Relaxed point defects in AlLiO2 (P-3m1)

Each is one defect in a periodic cell, named by the atoms that it adds and removes. Nearby atoms may have rearranged, and its site needn't be the most stable one. Unless it was free, the lattice is the bulk crystal's, which may come from another functional.

One Al vacancy (Al71Li72O144, net moment 3 μB), relaxed in r2SCAN:
287
Lattice="-8.3664 -4.8304 0 8.3664 -4.8304 0 0 0 28.7282" pbc="T T T"
Al -1.382 -7.267 0
Al 1.382 -7.267 0
Al -5.602 -4.83 0
Al -2.789 -4.83 0
Al 0 -4.83 0
Al 2.789 -4.83 0
Al 5.602 -4.83 0
Al -4.183 -2.415 0
Al -1.382 -2.394 0
Al 1.382 -2.394 0
Al 4.183 -2.415 0
O -4.177 -5.639 1.032
O -1.395 -5.628 1.032
O 1.395 -5.628 1.032
O 4.177 -5.639 1.032
O -5.577 -3.22 1.039
O -2.795 -3.224 1.032
O 0 -3.221 1.039
O 2.795 -3.224 1.032
O 5.577 -3.22 1.039
O 0 -7.906 1.089
O -1.52 -0.877 1.089
O 1.52 -0.877 1.089
Li 0 0 2.054
Li -1.413 -7.251 2.491
Li 1.413 -7.251 2.491
Li -5.573 -4.811 2.491
Li -2.789 -4.83 2.486
Li 0 -4.836 2.479
Li 2.789 -4.83 2.486
Li 5.573 -4.811 2.491
Li -4.178 -2.412 2.479
Li -1.38 -2.429 2.491
Li 1.38 -2.429 2.491
Li 4.178 -2.412 2.479
O -2.792 -6.437 3.804
O 0 -6.436 3.802
O 2.792 -6.437 3.804
O -6.957 -4.017 3.796
O -4.179 -4.024 3.804
O -1.396 -4.029 3.804
O 1.396 -4.029 3.804
O 4.179 -4.024 3.804
O 6.957 -4.017 3.796
O -2.792 -1.612 3.802
O 0 -1.627 3.796
O 2.792 -1.612 3.802
Al 0 -8.059 4.796
Al -4.185 -5.635 4.827
Al -1.394 -5.637 4.827
Al 1.394 -5.637 4.827
Al 4.185 -5.635 4.827
Al -5.578 -3.221 4.826
Al -2.787 -3.219 4.827
Al 0 -3.22 4.826
Al 2.787 -3.219 4.827
Al 5.578 -3.221 4.826
Al -1.387 -0.801 4.796
Al 1.387 -0.801 4.796
O -1.393 -7.246 5.837
O 1.393 -7.246 5.837
O -5.579 -4.832 5.837
O -2.789 -4.83 5.843
O 0 -4.83 5.842
O 2.789 -4.83 5.843
O 5.579 -4.832 5.837
O -4.184 -2.415 5.842
O -1.395 -2.413 5.837
O 1.395 -2.413 5.837
O 4.184 -2.415 5.842
O 0 0 5.822
Li 0 -6.452 7.174
Li -2.79 -6.441 7.181
Li 2.79 -6.441 7.181
Li -6.974 -4.027 7.169
Li -4.183 -4.024 7.181
Li -1.393 -4.026 7.181
Li 1.393 -4.026 7.181
Li 4.183 -4.024 7.181
Li 6.974 -4.027 7.169
Li -2.779 -1.604 7.174
Li 0 -1.607 7.169
Li 2.779 -1.604 7.174
O 0 -8.05 8.605
O -4.183 -5.635 8.609
O -1.395 -5.635 8.609
O 1.395 -5.635 8.609
O 4.183 -5.635 8.609
O -5.577 -3.22 8.608
O -2.789 -3.221 8.609
O 0 -3.221 8.608
O 2.789 -3.221 8.609
O 5.577 -3.22 8.608
O -1.394 -0.805 8.605
O 1.394 -0.805 8.605
Al -2.789 -6.44 9.644
Al 0 -6.44 9.642
Al 2.789 -6.44 9.644
Al -6.972 -4.025 9.641
Al -4.183 -4.025 9.644
Al -1.394 -4.025 9.644
Al 1.394 -4.025 9.644
Al 4.183 -4.025 9.644
Al 6.972 -4.025 9.641
Al -2.789 -1.61 9.642
Al 0 -1.61 9.641
Al 2.789 -1.61 9.642
O -1.394 -7.246 10.658
O 1.394 -7.246 10.658
O -5.578 -4.83 10.658
O -2.789 -4.83 10.66
O 0 -4.83 10.659
O 2.789 -4.83 10.66
O 5.578 -4.83 10.658
O -4.183 -2.415 10.659
O -1.394 -2.415 10.658
O 1.394 -2.415 10.658
O 4.183 -2.415 10.659
O 0 0 10.656
Li 0 -8.051 12.001
Li -4.183 -5.636 12.003
Li -1.394 -5.635 12.003
Li 1.394 -5.635 12.003
Li 4.183 -5.636 12.003
Li -5.578 -3.221 12.003
Li -2.789 -3.22 12.003
Li 0 -3.219 12.003
Li 2.789 -3.22 12.003
Li 5.578 -3.221 12.003
Li -1.394 -0.805 12.001
Li 1.394 -0.805 12.001
O -2.789 -6.441 13.346
O 0 -6.44 13.346
O 2.789 -6.441 13.346
O -6.972 -4.025 13.346
O -4.183 -4.025 13.346
O -1.394 -4.025 13.346
O 1.394 -4.025 13.346
O 4.183 -4.025 13.346
O 6.972 -4.025 13.346
O -2.789 -1.61 13.346
O 0 -1.61 13.346
O 2.789 -1.61 13.346
Al -1.394 -7.246 14.364
Al 1.394 -7.246 14.364
Al -5.578 -4.83 14.364
Al -2.789 -4.83 14.364
Al 0 -4.83 14.364
Al 2.789 -4.83 14.364
Al 5.578 -4.83 14.364
Al -4.183 -2.415 14.364
Al -1.394 -2.415 14.364
Al 1.394 -2.415 14.364
Al 4.183 -2.415 14.364
Al 0 0 14.364
O 0 -8.051 15.382
O -4.183 -5.635 15.382
O -1.394 -5.635 15.382
O 1.394 -5.635 15.382
O 4.183 -5.635 15.382
O -5.578 -3.22 15.382
O -2.789 -3.22 15.382
O 0 -3.22 15.382
O 2.789 -3.22 15.382
O 5.578 -3.22 15.382
O -1.394 -0.805 15.382
O 1.394 -0.805 15.382
Li -2.789 -6.441 16.725
Li 0 -6.441 16.726
Li 2.789 -6.441 16.725
Li -6.972 -4.025 16.727
Li -4.183 -4.025 16.725
Li -1.394 -4.025 16.725
Li 1.394 -4.025 16.725
Li 4.183 -4.025 16.725
Li 6.972 -4.025 16.727
Li -2.788 -1.61 16.726
Li 0 -1.61 16.727
Li 2.788 -1.61 16.726
O -1.394 -7.246 18.07
O 1.394 -7.246 18.07
O -5.578 -4.83 18.07
O -2.789 -4.83 18.068
O 0 -4.83 18.069
O 2.789 -4.83 18.068
O 5.578 -4.83 18.07
O -4.183 -2.415 18.069
O -1.394 -2.415 18.07
O 1.394 -2.415 18.07
O 4.183 -2.415 18.069
O 0 0 18.072
Al 0 -8.051 19.088
Al -4.183 -5.635 19.084
Al -1.394 -5.635 19.084
Al 1.394 -5.635 19.084
Al 4.183 -5.635 19.084
Al -5.577 -3.22 19.086
Al -2.789 -3.22 19.084
Al 0 -3.221 19.086
Al 2.789 -3.22 19.084
Al 5.577 -3.22 19.086
Al -1.394 -0.805 19.088
Al 1.394 -0.805 19.088
O -2.789 -6.44 20.119
O 0 -6.44 20.121
O 2.789 -6.44 20.119
O -6.972 -4.025 20.123
O -4.183 -4.026 20.119
O -1.395 -4.025 20.119
O 1.395 -4.025 20.119
O 4.183 -4.026 20.119
O 6.972 -4.025 20.123
O -2.789 -1.61 20.121
O 0 -1.61 20.123
O 2.789 -1.61 20.121
Li -4.183 -5.636 21.547
Li -1.393 -5.635 21.547
Li 1.393 -5.635 21.547
Li 4.183 -5.636 21.547
Li -2.79 -3.22 21.547
Li 2.79 -3.22 21.547
Li 0 -8.053 21.559
Li -5.587 -3.226 21.554
Li 0 -3.209 21.554
Li 5.587 -3.226 21.554
Li -1.392 -0.804 21.559
Li 1.392 -0.804 21.559
O -1.395 -7.247 22.891
O 1.395 -7.247 22.891
O -5.579 -4.829 22.891
O -2.789 -4.83 22.885
O 0 -4.831 22.886
O 2.789 -4.83 22.885
O 5.579 -4.829 22.891
O -4.183 -2.415 22.886
O -1.393 -2.415 22.891
O 1.393 -2.415 22.891
O 4.183 -2.415 22.886
O 0 0 22.906
Al -2.787 -6.441 23.901
Al 0 -6.441 23.902
Al 2.787 -6.441 23.901
Al -6.979 -4.03 23.932
Al -4.185 -4.026 23.901
Al -1.394 -4.024 23.901
Al 1.394 -4.024 23.901
Al 4.185 -4.026 23.901
Al 6.979 -4.03 23.932
Al -2.788 -1.61 23.902
Al 0 -1.602 23.932
Al 2.788 -1.61 23.902
O 0 -8.034 24.932
O -4.179 -5.636 24.924
O -1.396 -5.631 24.924
O 1.396 -5.631 24.924
O 4.179 -5.636 24.924
O -5.574 -3.218 24.926
O -2.792 -3.223 24.924
O 0 -3.224 24.926
O 2.792 -3.223 24.924
O 5.574 -3.218 24.926
O -1.409 -0.814 24.932
O 1.409 -0.814 24.932
Li -1.38 -7.232 26.237
Li 1.38 -7.232 26.237
Li -5.573 -4.85 26.237
Li -2.789 -4.83 26.243
Li 0 -4.825 26.249
Li 2.789 -4.83 26.243
Li 5.573 -4.85 26.237
Li -4.188 -2.418 26.249
Li -1.413 -2.41 26.237
Li 1.413 -2.41 26.237
Li 4.188 -2.418 26.249
Li 0 0 26.674
O -6.847 -3.953 27.639
O 6.847 -3.953 27.639
O 0 -1.755 27.639
O -2.795 -6.437 27.697
O 0 -6.44 27.689
O 2.795 -6.437 27.697
O -4.177 -4.022 27.697
O -1.395 -4.032 27.697
O 1.395 -4.032 27.697
O 4.177 -4.022 27.697
O -2.79 -1.611 27.689
O 2.79 -1.611 27.689
